Relaxed structures from a DFT study of these cases:
- bis(ethylcyclopentadienyl)ruthenium adsorbed on a full inhibitor layer of CF3COOH (bound by CF3COOH + NH2* → C2O2F3* + NH3; 3.4 per nm²) on amorphous Si3N4 with 4.3 NH2 and 4.3 NH per nm²
- the reaction N-H* + Ru(EtCp)2 → N-Ru(EtCp)* + EtCpH (Ru(EtCp)2 = bis(ethylcyclopentadienyl)ruthenium) at a full inhibitor layer of CF3COOH (bound by CF3COOH + NH2* → C2O2F3* + NH3; 3.4 per nm²) on amorphous Si3N4 with 4.3 NH2 and 4.3 NH per nm²
- the reaction [C2F3O2]* + Ru(EtCp)2 → EtCp* + [C2F3O2]Ru(EtCp) (Ru(EtCp)2 = bis(ethylcyclopentadienyl)ruthenium) at a full inhibitor layer of CF3COOH (bound by CF3COOH + NH2* → C2O2F3* + NH3; 3.4 per nm²) on amorphous Si3N4 with 4.3 NH2 and 4.3 NH per nm²
- bis(ethylcyclopentadienyl)ruthenium adsorbed on a full inhibitor layer of CF3COOH (bound by CF3COOH + NH2* → C2O2F3* + NH3; 3.4 per nm²), less one molecule per cell, on amorphous Si3N4 with 4.3 NH2 and 4.3 NH per nm²
- the reaction N-H* + Ru(EtCp)2 → N-Ru(EtCp)* + EtCpH (Ru(EtCp)2 = bis(ethylcyclopentadienyl)ruthenium) at a full inhibitor layer of CF3COOH (bound by CF3COOH + NH2* → C2O2F3* + NH3; 3.4 per nm²), less one molecule per cell, on amorphous Si3N4 with 4.3 NH2 and 4.3 NH per nm²
- the reaction [C2F3O2]* + Ru(EtCp)2 → EtCp* + [C2F3O2]Ru(EtCp) (Ru(EtCp)2 = bis(ethylcyclopentadienyl)ruthenium) at a full inhibitor layer of CF3COOH (bound by CF3COOH + NH2* → C2O2F3* + NH3; 3.4 per nm²), less one molecule per cell, on amorphous Si3N4 with 4.3 NH2 and 4.3 NH per nm²

They can include metastable forms and reference structures, such as a clean host or a free molecule. Learned potentials proposed many of the starting structures, and made any amorphous part.

A slab (C15F12H28N42O8RuSi31), relaxed in r2SCAN+rVV10 with the first 39 atoms held:
137
Lattice="10.7284 0 0 0.5929 10.8538 0 0 0 30" pbc="T T F"
H 2.188 4.547 6
H 5.754 2.33 6.18
H 10.494 4.261 6.169
H 3.997 7.335 6.398
H 6.981 8.052 6.417
H 3.483 2.948 6.589
H 6.258 10.457 6.727
H 5.228 4.859 6.786
Si 1.007 4.577 6.898
H 1.956 8.568 7.009
H 10.335 1.802 7.178
N 3.734 6.919 7.282
Si 5.192 1.868 7.478
N 3.711 2.662 7.536
N 8.811 6.255 7.483
H 2.967 10.382 7.474
N 5.474 0.144 7.553
H 8.732 0.884 7.606
H 11.187 8.916 7.608
N 0.959 6.191 7.706
Si 7.428 7.49 7.714
N 8.138 0.096 7.828
Si 4.791 5.75 7.882
Si 2.231 7.385 7.867
N 10.335 8.554 8.019
N 1.193 3.546 8.275
Si 10.277 6.88 8.401
N 3.258 10.443 8.433
Si 10.619 2.415 8.501
N 6.178 6.616 8.522
Si 6.697 0.455 8.707
N 6.376 2.136 8.839
Si 2.889 3.427 8.774
Si 9.291 9.658 8.783
Si 8.696 4.95 8.914
N 7.897 8.588 8.904
N 9.094 3.269 8.985
N 3.942 4.813 9.137
N 2.371 7.853 9.543
N 0.55 1.136 9.547
Si 2.272 0.799 9.611
Si 3.491 9.26 9.631
Si 7.506 3.031 9.836
N 9.789 5.964 9.796
N 7.27 4.739 9.883
N 3.086 2.269 9.999
N 4.985 8.626 10.023
Si 6.642 8.913 10.046
Si 6.418 6.191 10.215
N 9.635 10.532 10.304
N 7.094 10.533 10.357
Si 3.916 5.099 10.822
N 3.454 10.569 10.794
Si 10.528 0.25 10.868
Si 1.952 7.072 11.108
N 7.061 7.569 11.087
N 5.004 6.29 11.237
N 2.291 5.337 11.292
N 7.786 2.474 11.454
Si 10.018 5.746 11.46
Si 8.418 10.343 11.516
Si 3.655 2.461 11.625
N 4.635 3.807 11.627
Si 4.683 7.938 11.635
N 0.989 9.665 11.564
N 10.49 4.108 11.84
N 11.098 7.052 11.751
N 4.754 1.284 12.222
N 10.49 1.327 12.239
N 3.026 7.984 12.151
Si 4.399 10.706 12.247
Si 1.413 4.224 12.326
N 8.981 8.88 12.33
Si 9.432 2.727 12.379
Si 10.652 8.585 12.412
Si 6.46 1.76 12.468
H 4.93 4.131 12.54
N 8.701 6.017 12.547
Si 7.966 7.531 12.492
N 2.191 2.69 12.553
N 5.275 9.27 12.592
Si 2.14 9.364 12.838
N 7.278 0.331 12.908
Si 1.281 1.35 13.15
N 2.957 10.83 13.279
H 8.869 5.589 13.452
O 6.344 2.981 13.636
H 5.566 9.162 13.553
H 7.882 0.315 13.723
O 1.301 4.959 13.863
O 7.091 7.71 13.944
N 0.842 8.859 13.851
N 9.109 2.877 14.047
H 8.346 3.507 14.242
F 5.688 5.442 14.403
O 3.387 4.464 14.536
O 0.715 1.588 14.682
C 2.31 4.965 14.71
H 0.886 8.261 14.66
C 5.822 3.086 14.847
C 7.712 7.924 15.091
C 6.021 4.549 15.339
O 8.884 7.788 15.313
O 5.338 2.227 15.518
F 7.348 4.77 15.588
Ru 9.62 1.847 15.715
F 2.518 7.088 15.657
F 6.063 9.512 15.704
H 7.084 0.522 15.803
C 2.036 5.846 15.948
C 1.125 1.947 16.002
F 3.147 0.765 16.063
F 0.741 5.982 16.228
C 6.708 8.416 16.16
O 1.411 3.1 16.289
C 7.895 0.852 16.435
F 5.79 7.483 16.42
F 1.972 10.43 16.427
F 5.371 4.777 16.46
H 9.861 9.926 16.501
C 1.931 0.784 16.615
C 9.04 0.077 16.825
H 7.269 2.927 17.03
F 2.678 5.418 17.021
C 7.993 2.134 17.052
F 7.33 8.734 17.286
C 9.806 0.868 17.713
C 9.22 2.168 17.802
F 2.096 0.97 17.934
H 9.427 4.248 18.124
H 10.711 0.567 18.209
C 9.718 3.315 18.612
H 10.809 3.297 18.635
H 8.059 3.288 20.023
C 9.15 3.262 20.035
H 9.459 2.348 20.543
H 9.505 4.112 20.618

A slab (C20F9H40N43O6RuSi31), relaxed in r2SCAN+rVV10 with the first 39 atoms held:
150
Lattice="10.7284 0 0 0.5929 10.8538 0 0 0 30" pbc="T T F"
H 2.188 4.547 6
H 5.754 2.33 6.18
H 10.494 4.261 6.169
H 3.997 7.335 6.398
H 6.981 8.052 6.418
H 3.483 2.948 6.589
H 6.258 10.457 6.727
H 5.228 4.859 6.786
Si 1.007 4.577 6.898
H 1.956 8.568 7.009
H 10.335 1.802 7.178
N 3.734 6.919 7.282
Si 5.192 1.868 7.478
N 3.711 2.662 7.536
N 8.811 6.255 7.483
H 2.967 10.382 7.474
N 5.474 0.144 7.553
H 8.732 0.884 7.606
H 11.187 8.916 7.608
N 0.959 6.191 7.706
Si 7.428 7.49 7.714
N 8.138 0.096 7.828
Si 4.791 5.75 7.882
Si 2.231 7.385 7.867
N 10.335 8.554 8.019
N 1.193 3.546 8.275
Si 10.277 6.88 8.401
N 3.258 10.443 8.433
Si 10.619 2.415 8.501
N 6.178 6.616 8.522
Si 6.697 0.455 8.707
N 6.376 2.136 8.839
Si 2.889 3.427 8.774
Si 9.291 9.658 8.783
Si 8.696 4.95 8.914
N 7.897 8.588 8.904
N 9.094 3.269 8.985
N 3.942 4.813 9.137
N 2.371 7.853 9.543
Si 2.26 0.796 9.612
N 0.539 1.138 9.562
Si 3.48 9.263 9.635
Si 7.5 3.026 9.848
N 9.802 5.958 9.791
N 7.275 4.739 9.895
N 3.081 2.258 9.99
N 4.976 8.641 10.031
Si 6.637 8.916 10.034
Si 6.417 6.194 10.212
N 7.098 10.528 10.338
N 9.642 10.523 10.314
Si 3.929 5.096 10.828
N 3.413 10.563 10.809
Si 10.525 0.258 10.895
Si 1.951 7.081 11.104
N 7.05 7.578 11.072
N 5.008 6.295 11.242
N 2.295 5.349 11.273
N 7.8 2.457 11.466
Si 10.028 5.755 11.46
Si 8.415 10.347 11.507
Si 3.685 2.445 11.603
N 4.652 3.793 11.588
Si 4.681 7.943 11.636
N 0.96 9.672 11.607
N 10.516 4.115 11.835
N 11.098 7.063 11.753
N 4.746 1.254 12.221
N 3.019 7.993 12.153
N 10.5 1.352 12.271
Si 9.424 2.758 12.31
Si 1.446 4.221 12.287
Si 4.378 10.703 12.253
Si 10.625 8.579 12.438
N 8.944 8.862 12.362
N 2.223 2.701 12.541
H 5.054 4.018 12.498
N 8.736 6.034 12.546
Si 7.935 7.504 12.491
Si 6.456 1.777 12.567
N 5.269 9.271 12.612
N 7.39 0.385 12.894
Si 2.125 9.362 12.856
Si 1.298 1.382 13.169
H 8.485 5.31 13.214
N 2.936 10.83 13.313
H 5.477 9.139 13.594
H 7.873 10.678 13.729
N 6.164 2.854 13.831
N 9.037 3.213 13.92
O 1.371 4.904 13.87
O 7.032 7.64 13.927
N 0.837 8.83 13.877
H 6.837 3.507 14.193
O 3.571 5.341 14.187
H 5.376 2.716 14.446
H 9.798 3.658 14.417
H 8.6 2.539 14.538
C 2.418 5.358 14.527
O 0.815 1.761 14.746
O 6.888 5.533 14.74
H 0.885 8.247 14.697
C 6.676 6.71 14.798
H 5.564 0.531 15.282
H 8.292 0.419 15.547
O 2.849 2.208 15.649
F 5.168 8.358 15.642
C 1.661 2.066 15.719
C 2.022 5.958 15.899
F 0.699 6.1 16.044
F 2.578 7.169 16.042
C 5.978 7.35 16.017
C 6.123 0.245 16.161
C 7.55 0.198 16.303
H 5.367 3.917 16.409
H 8.063 4.018 16.558
F 5.26 6.466 16.689
F 6.921 7.844 16.83
F 10.773 3.327 16.898
F 2.471 5.171 16.882
C 0.87 2.27 17.032
F 0.123 1.198 17.315
C 5.969 3.655 17.265
C 7.395 3.708 17.347
C 6.141 10.723 17.414
C 8.433 10.639 17.64
H 5.084 10.656 17.627
Ru 6.719 1.661 17.692
F 1.685 2.501 18.054
H 9.421 10.506 18.052
C 7.198 10.427 18.333
C 5.471 3.224 18.531
C 7.772 3.303 18.665
H 4.43 3.08 18.782
H 8.781 3.24 19.046
C 6.583 3.001 19.407
H 6.684 8.851 19.647
C 7.023 9.893 19.72
H 9.057 9.288 20.17
H 6.212 10.439 20.211
H 8.102 0.111 20.58
C 8.287 9.952 20.566
C 6.501 2.662 20.859
H 5.718 1.916 21.02
H 7.44 2.205 21.18
H 5.27 4.36 21.421
H 7 4.647 21.584
H 8.084 9.649 21.594
C 6.215 3.9 21.712
H 6.158 3.644 22.771

A slab (C20F9H40N43O6RuSi31), relaxed in r2SCAN+rVV10 with the first 39 atoms held:
150
Lattice="10.7284 0 0 0.5929 10.8538 0 0 0 30" pbc="T T F"
H 2.188 4.547 6
H 5.754 2.33 6.18
H 10.494 4.261 6.169
H 3.997 7.335 6.398
H 6.981 8.052 6.417
H 3.483 2.948 6.589
H 6.258 10.457 6.727
H 5.228 4.859 6.786
Si 1.007 4.577 6.898
H 1.956 8.568 7.009
H 10.335 1.802 7.178
N 3.734 6.919 7.282
Si 5.192 1.868 7.478
N 3.711 2.662 7.536
N 8.811 6.255 7.483
H 2.967 10.382 7.474
N 5.474 0.144 7.553
H 8.732 0.884 7.606
H 11.187 8.916 7.608
N 0.959 6.191 7.706
Si 7.428 7.49 7.714
N 8.138 0.096 7.828
Si 4.791 5.75 7.882
Si 2.231 7.385 7.867
N 10.335 8.554 8.019
N 1.193 3.546 8.275
Si 10.277 6.88 8.401
N 3.258 10.443 8.433
Si 10.619 2.415 8.501
N 6.178 6.616 8.522
Si 6.697 0.455 8.707
N 6.376 2.136 8.839
Si 2.889 3.427 8.774
Si 9.291 9.658 8.783
Si 8.696 4.95 8.914
N 7.897 8.588 8.904
N 9.094 3.269 8.985
N 3.942 4.813 9.137
N 2.371 7.853 9.543
Si 2.262 0.797 9.611
N 0.54 1.136 9.558
Si 3.482 9.263 9.634
Si 7.499 3.026 9.848
N 9.8 5.961 9.79
N 7.275 4.739 9.895
N 3.083 2.259 9.99
N 4.977 8.639 10.027
Si 6.638 8.917 10.035
Si 6.419 6.194 10.212
N 7.099 10.529 10.34
N 9.641 10.522 10.314
Si 3.93 5.096 10.828
N 3.418 10.564 10.806
Si 10.525 0.257 10.89
Si 1.953 7.08 11.107
N 7.052 7.579 11.073
N 5.01 6.294 11.243
N 2.297 5.349 11.278
N 7.798 2.458 11.469
Si 10.027 5.755 11.458
Si 8.416 10.348 11.51
Si 3.684 2.446 11.605
N 4.65 3.794 11.593
Si 4.685 7.944 11.633
N 0.962 9.675 11.608
N 10.513 4.114 11.821
N 11.099 7.061 11.753
N 4.747 1.259 12.227
N 3.024 7.994 12.151
N 10.498 1.354 12.261
Si 9.424 2.759 12.305
Si 1.44 4.219 12.285
Si 4.383 10.705 12.251
Si 10.63 8.579 12.439
N 8.949 8.863 12.363
N 2.219 2.699 12.539
H 5.057 4.022 12.5
N 8.735 6.032 12.546
Si 7.939 7.505 12.491
Si 6.457 1.78 12.576
N 5.275 9.274 12.604
N 7.388 0.385 12.899
Si 2.129 9.362 12.854
Si 1.294 1.377 13.16
H 8.496 5.313 13.223
N 2.942 10.831 13.309
H 5.493 9.144 13.584
H 7.881 10.684 13.738
N 6.176 2.858 13.844
N 9.052 3.212 13.919
O 1.336 4.854 13.88
O 7.033 7.643 13.924
N 0.848 8.821 13.877
H 6.856 3.51 14.202
O 3.531 5.209 14.318
H 5.37 2.759 14.443
H 9.822 3.655 14.407
H 8.625 2.536 14.543
C 2.377 5.132 14.641
O 0.792 1.689 14.743
H 0.92 8.192 14.663
O 6.925 5.559 14.806
C 6.689 6.733 14.822
H 8.265 0.474 15.549
H 5.532 0.651 15.508
F 5.101 8.354 15.567
O 2.75 2.293 15.712
C 1.609 1.921 15.756
C 5.958 7.406 16.004
C 1.915 5.42 16.09
F 1.549 6.717 16.19
C 6.151 0.341 16.34
C 7.583 0.252 16.359
F 0.849 4.676 16.432
H 5.681 4.061 16.622
H 8.381 3.97 16.653
F 5.269 6.532 16.717
F 6.864 7.99 16.791
F 2.882 5.194 16.96
C 0.877 1.623 17.083
F 10.349 2.075 17.051
F 0.838 0.292 17.271
H 4.328 9.914 17.429
C 7.727 3.707 17.471
C 6.298 3.758 17.454
C 6.245 10.81 17.629
H 3.708 0.786 17.711
C 8.567 10.668 17.662
Ru 6.927 1.715 17.824
H 9.581 10.512 17.999
C 4.799 10.714 18.012
F 1.501 2.175 18.119
H 3.748 3.205 18.299
C 7.382 10.489 18.44
C 5.81 3.347 18.736
C 8.134 3.259 18.768
H 9.149 3.103 19.097
C 4.383 3.371 19.171
H 4.238 5.538 19.177
C 6.953 3.037 19.543
H 7.351 10.171 19.471
C 4.572 10.453 19.494
H 3.509 10.484 19.734
C 4.022 4.699 19.84
H 4.952 9.472 19.785
H 4.188 2.547 19.863
H 4.488 0.348 20.105
H 2.962 4.733 20.099
H 6.922 2.685 20.564
H 4.601 4.842 20.754

A slab (C6F9H22N43O6Si31), relaxed in r2SCAN+rVV10 with the first 39 atoms held:
117
Lattice="10.7284 0 0 0.5929 10.8538 0 0 0 25" pbc="T T F"
H 2.188 4.547 6
H 5.754 2.33 6.18
H 10.494 4.261 6.169
H 3.997 7.335 6.398
H 6.981 8.052 6.418
H 3.483 2.948 6.589
H 6.258 10.457 6.727
H 5.228 4.859 6.786
Si 1.007 4.577 6.898
H 1.956 8.568 7.009
H 10.335 1.802 7.179
N 3.734 6.919 7.282
Si 5.192 1.868 7.478
N 3.711 2.662 7.536
N 8.811 6.255 7.483
H 2.967 10.382 7.474
N 5.474 0.144 7.553
H 8.732 0.884 7.606
H 11.187 8.916 7.608
N 0.959 6.191 7.706
Si 7.428 7.49 7.714
N 8.138 0.096 7.828
Si 4.791 5.75 7.882
Si 2.231 7.385 7.867
N 10.335 8.554 8.019
N 1.193 3.546 8.275
Si 10.277 6.88 8.401
N 3.258 10.443 8.433
Si 10.619 2.415 8.501
N 6.178 6.616 8.522
Si 6.697 0.455 8.707
N 6.376 2.136 8.839
Si 2.889 3.427 8.774
Si 9.291 9.658 8.783
Si 8.696 4.95 8.914
N 7.897 8.588 8.904
N 9.094 3.269 8.985
N 3.942 4.813 9.137
N 2.371 7.853 9.543
Si 2.261 0.797 9.611
N 0.539 1.136 9.557
Si 3.481 9.264 9.635
Si 7.498 3.026 9.85
N 9.801 5.958 9.791
N 7.274 4.739 9.893
N 3.084 2.259 9.989
N 4.977 8.641 10.032
Si 6.639 8.916 10.036
Si 6.419 6.194 10.212
N 7.099 10.529 10.343
N 9.64 10.519 10.315
Si 3.93 5.097 10.827
N 3.417 10.565 10.807
Si 10.524 0.257 10.89
Si 1.952 7.08 11.106
N 7.054 7.578 11.072
N 5.009 6.294 11.243
N 2.298 5.349 11.274
N 7.796 2.461 11.47
Si 10.028 5.755 11.459
Si 8.415 10.347 11.513
Si 3.684 2.445 11.604
N 4.656 3.792 11.589
Si 4.68 7.943 11.636
N 0.96 9.675 11.607
N 10.52 4.12 11.838
N 11.098 7.062 11.752
N 4.747 1.259 12.227
N 3.02 7.993 12.152
N 10.499 1.355 12.258
Si 9.427 2.76 12.305
Si 1.449 4.224 12.293
Si 4.379 10.707 12.254
Si 10.627 8.579 12.439
N 8.943 8.861 12.371
N 2.221 2.698 12.537
H 5.034 4.04 12.5
N 8.732 6.028 12.542
Si 7.935 7.5 12.492
Si 6.455 1.783 12.584
N 5.27 9.272 12.611
N 7.394 0.391 12.9
Si 2.125 9.362 12.855
Si 1.292 1.381 13.163
H 8.512 5.32 13.238
N 2.937 10.832 13.31
H 5.449 9.128 13.596
H 7.921 10.703 13.75
N 6.181 2.826 13.884
N 9.041 3.202 13.915
O 1.398 4.873 13.888
O 7.012 7.612 13.918
N 0.843 8.82 13.877
H 6.831 3.52 14.217
O 3.622 5.174 14.198
H 5.317 2.797 14.405
H 9.789 3.662 14.419
H 8.626 2.507 14.522
C 2.484 5.15 14.586
O 0.778 1.713 14.737
H 0.923 8.187 14.658
O 7.089 5.582 14.929
C 6.753 6.729 14.871
F 4.761 7.868 15.473
C 1.585 2.023 15.741
O 2.731 2.369 15.676
C 2.126 5.517 16.045
C 5.922 7.407 15.984
F 1.854 6.84 16.11
F 1.037 4.864 16.475
F 6.591 8.461 16.478
F 3.13 5.262 16.864
F 10.348 2.434 17.027
F 5.655 6.57 16.967
C 0.833 1.864 17.082
F 0.665 0.557 17.338
F 1.516 2.408 18.08

A slab (C20F9H40N43O6RuSi31), relaxed in r2SCAN+rVV10 with the first 39 atoms held:
150
Lattice="10.7284 0 0 0.5929 10.8538 0 0 0 30" pbc="T T F"
H 2.188 4.547 6
H 5.754 2.33 6.18
H 10.494 4.261 6.169
H 3.997 7.335 6.398
H 6.981 8.052 6.417
H 3.483 2.948 6.589
H 6.258 10.457 6.727
H 5.228 4.859 6.786
Si 1.007 4.577 6.898
H 1.956 8.568 7.009
H 10.335 1.802 7.178
N 3.734 6.919 7.282
Si 5.192 1.868 7.478
N 3.711 2.662 7.536
N 8.811 6.255 7.483
H 2.967 10.382 7.474
N 5.474 0.144 7.553
H 8.732 0.884 7.606
H 11.187 8.916 7.608
N 0.959 6.191 7.706
Si 7.428 7.49 7.714
N 8.138 0.096 7.828
Si 4.791 5.75 7.882
Si 2.231 7.385 7.867
N 10.335 8.554 8.019
N 1.193 3.546 8.275
Si 10.277 6.88 8.401
N 3.258 10.443 8.433
Si 10.619 2.415 8.501
N 6.178 6.616 8.522
Si 6.697 0.455 8.707
N 6.376 2.136 8.839
Si 2.889 3.427 8.774
Si 9.291 9.658 8.783
Si 8.696 4.95 8.914
N 7.897 8.588 8.904
N 9.094 3.269 8.985
N 3.942 4.813 9.137
N 2.371 7.853 9.543
Si 2.268 0.799 9.61
N 0.549 1.142 9.557
Si 3.482 9.262 9.637
N 9.793 5.972 9.788
Si 7.49 3.026 9.86
N 7.273 4.742 9.892
N 3.09 2.262 9.989
N 4.982 8.648 10.042
Si 6.643 8.917 10.041
Si 6.423 6.197 10.218
N 7.107 10.528 10.34
N 9.653 10.533 10.298
Si 3.934 5.092 10.829
N 3.418 10.564 10.807
Si 10.535 0.26 10.885
Si 1.957 7.076 11.104
N 7.039 7.587 11.104
N 5.009 6.291 11.24
N 2.301 5.345 11.274
Si 10.026 5.754 11.45
N 7.779 2.471 11.485
Si 8.432 10.355 11.488
Si 3.701 2.436 11.598
N 4.661 3.794 11.612
Si 4.69 7.938 11.641
N 0.971 9.673 11.593
N 10.52 4.103 11.763
N 11.107 7.054 11.762
N 3.025 7.998 12.142
N 4.763 1.243 12.187
Si 4.391 10.702 12.247
N 10.503 1.361 12.259
Si 9.41 2.769 12.271
Si 1.43 4.21 12.257
N 8.969 8.868 12.333
Si 10.641 8.581 12.431
N 2.23 2.702 12.534
H 5.065 4.05 12.509
N 8.714 6.017 12.523
Si 7.96 7.515 12.505
N 5.266 9.26 12.64
Si 6.463 1.772 12.68
Si 2.136 9.367 12.842
N 7.438 0.379 12.886
Si 1.299 1.381 13.14
H 8.583 5.282 13.218
N 2.947 10.834 13.306
H 5.379 9.088 13.633
H 8.083 10.682 13.725
N 9.038 3.271 13.849
O 1.258 4.841 13.86
N 0.852 8.847 13.869
O 7.116 7.679 14.004
H 5.093 2.664 14.148
N 6.105 2.676 14.063
O 3.356 5.621 14.163
H 5.807 4.845 14.291
H 8.233 2.939 14.37
H 9.817 3.421 14.475
C 2.234 5.407 14.531
H 0.861 8.26 14.688
O 0.836 1.689 14.756
H 5.942 0.164 14.876
C 7.783 7.769 15.143
H 8.249 4.966 15.328
C 5.952 5.148 15.324
O 8.963 7.617 15.301
H 5.704 6.211 15.378
H 8.583 0.621 15.499
O 2.903 2.151 15.56
C 1.757 1.819 15.691
C 6.34 0.511 15.814
C 7.319 4.752 15.833
F 0.607 6.455 15.939
C 1.763 5.78 15.958
F 5.753 8.766 15.969
C 7.717 0.786 16.124
Ru 6.527 2.639 16.216
H 4.086 4.18 16.26
C 5.152 4.331 16.305
C 6.902 8.19 16.367
F 2.672 6.518 16.586
F 1.556 4.659 16.682
C 5.526 0.795 16.931
H 4.456 0.679 16.972
C 1.236 1.413 17.086
F 7.599 9.049 17.109
F 10.632 1.375 17.156
C 7.278 4.439 17.206
F 6.578 7.181 17.177
F 1.704 0.185 17.373
C 7.72 1.267 17.461
C 5.892 4.208 17.511
H 9.296 3.952 17.612
H 9.139 6.444 17.768
C 6.382 1.266 17.973
H 8.587 1.57 18.023
F 1.677 2.25 18.028
C 8.452 4.415 18.134
H 5.501 3.96 18.486
C 8.867 5.808 18.611
H 4.05 2.436 18.97
H 8.23 3.781 18.998
H 8.061 6.298 19.159
H 9.733 5.734 19.271
H 3.975 0.724 19.352
C 5.985 1.536 19.39
C 4.482 1.658 19.601
H 6.502 2.427 19.76
H 6.369 0.706 19.996
H 4.253 1.894 20.64

A slab (C13F9H30N43O6RuSi31), relaxed in r2SCAN+rVV10 with the first 39 atoms held:
133
Lattice="10.7284 0 0 0.5929 10.8538 0 0 0 30" pbc="T T F"
H 2.188 4.547 6
H 5.754 2.33 6.18
H 10.494 4.261 6.169
H 3.997 7.335 6.398
H 6.981 8.052 6.417
H 3.483 2.948 6.589
H 6.258 10.457 6.727
H 5.228 4.859 6.786
Si 1.007 4.577 6.898
H 1.956 8.568 7.009
H 10.335 1.802 7.178
N 3.734 6.919 7.282
Si 5.192 1.868 7.478
N 3.711 2.662 7.536
N 8.811 6.255 7.483
H 2.967 10.382 7.474
N 5.474 0.144 7.553
H 8.732 0.884 7.606
H 11.187 8.916 7.608
N 0.959 6.191 7.706
Si 7.428 7.49 7.714
N 8.138 0.096 7.828
Si 4.791 5.75 7.882
Si 2.231 7.385 7.867
N 10.335 8.554 8.019
N 1.193 3.546 8.275
Si 10.277 6.88 8.401
N 3.258 10.443 8.433
Si 10.619 2.415 8.501
N 6.178 6.616 8.522
Si 6.697 0.455 8.707
N 6.376 2.136 8.839
Si 2.889 3.427 8.774
Si 9.291 9.658 8.783
Si 8.696 4.95 8.914
N 7.897 8.588 8.904
N 9.094 3.269 8.985
N 3.942 4.813 9.137
N 2.371 7.853 9.543
Si 2.261 0.796 9.613
N 0.539 1.142 9.568
Si 3.477 9.264 9.637
N 9.806 5.956 9.787
Si 7.497 3.028 9.855
N 7.271 4.74 9.885
N 3.095 2.251 9.982
N 4.974 8.649 10.044
Si 6.636 8.915 10.032
Si 6.415 6.192 10.21
N 7.091 10.528 10.342
N 9.635 10.528 10.315
Si 3.933 5.087 10.832
N 3.408 10.562 10.813
Si 10.518 0.261 10.896
Si 1.947 7.079 11.103
N 7.047 7.578 11.067
N 5.004 6.292 11.233
N 2.293 5.348 11.26
N 7.801 2.483 11.481
Si 10.03 5.755 11.452
Si 8.407 10.362 11.508
Si 3.691 2.436 11.598
N 4.657 3.786 11.604
Si 4.675 7.932 11.64
N 0.949 9.676 11.608
N 10.519 4.121 11.84
N 11.093 7.066 11.756
N 4.736 1.243 12.242
N 3.011 7.99 12.154
N 10.49 1.356 12.28
Si 9.417 2.771 12.307
Si 1.45 4.223 12.278
Si 4.377 10.691 12.259
Si 10.613 8.583 12.444
N 8.929 8.871 12.373
N 2.214 2.694 12.505
H 5.011 3.992 12.544
N 8.711 6.013 12.506
Si 7.933 7.499 12.477
Si 6.446 1.814 12.639
N 5.26 9.248 12.641
N 7.413 0.416 12.895
Si 2.113 9.357 12.854
Si 1.3 1.38 13.138
H 8.566 5.317 13.23
N 2.931 10.824 13.315
H 5.316 9.068 13.638
H 7.907 10.698 13.72
N 6.062 2.816 13.941
N 9.053 3.228 13.934
O 1.414 4.877 13.877
O 6.956 7.455 13.877
N 0.826 8.836 13.88
O 3.623 5.348 14.062
H 6.841 3.368 14.281
H 9.844 3.622 14.431
H 8.625 2.523 14.522
C 2.509 5.274 14.5
O 0.908 1.781 14.749
H 0.871 8.217 14.674
C 7.456 7.193 15.076
H 6.665 9.735 15.167
Ru 5.169 1.574 15.387
O 2.997 2.41 15.382
O 8.61 7.207 15.402
C 1.831 2.157 15.607
F 5.195 7.466 15.819
H 7.863 0.763 15.915
F 6.08 5.479 15.88
C 6.486 10.529 15.879
C 2.219 5.709 15.956
C 6.328 6.785 16.05
F 2.123 7.053 16.016
C 6.84 0.685 16.259
F 1.077 5.196 16.429
H 4.377 10.129 16.548
C 5.276 10.722 16.631
F 3.212 5.34 16.761
C 1.269 2.153 17.04
F 10.745 2.618 17.095
C 6.19 1.556 17.204
H 7.431 3.272 17.161
F 6.688 6.988 17.314
C 4.863 1.019 17.432
F 1.255 0.879 17.48
H 5.05 3.99 17.785
C 6.81 2.733 17.884
F 2.029 2.868 17.866
H 4.114 1.469 18.065
C 5.795 3.676 18.517
H 7.5 2.359 18.652
H 6.285 4.568 18.904
H 5.273 3.194 19.346
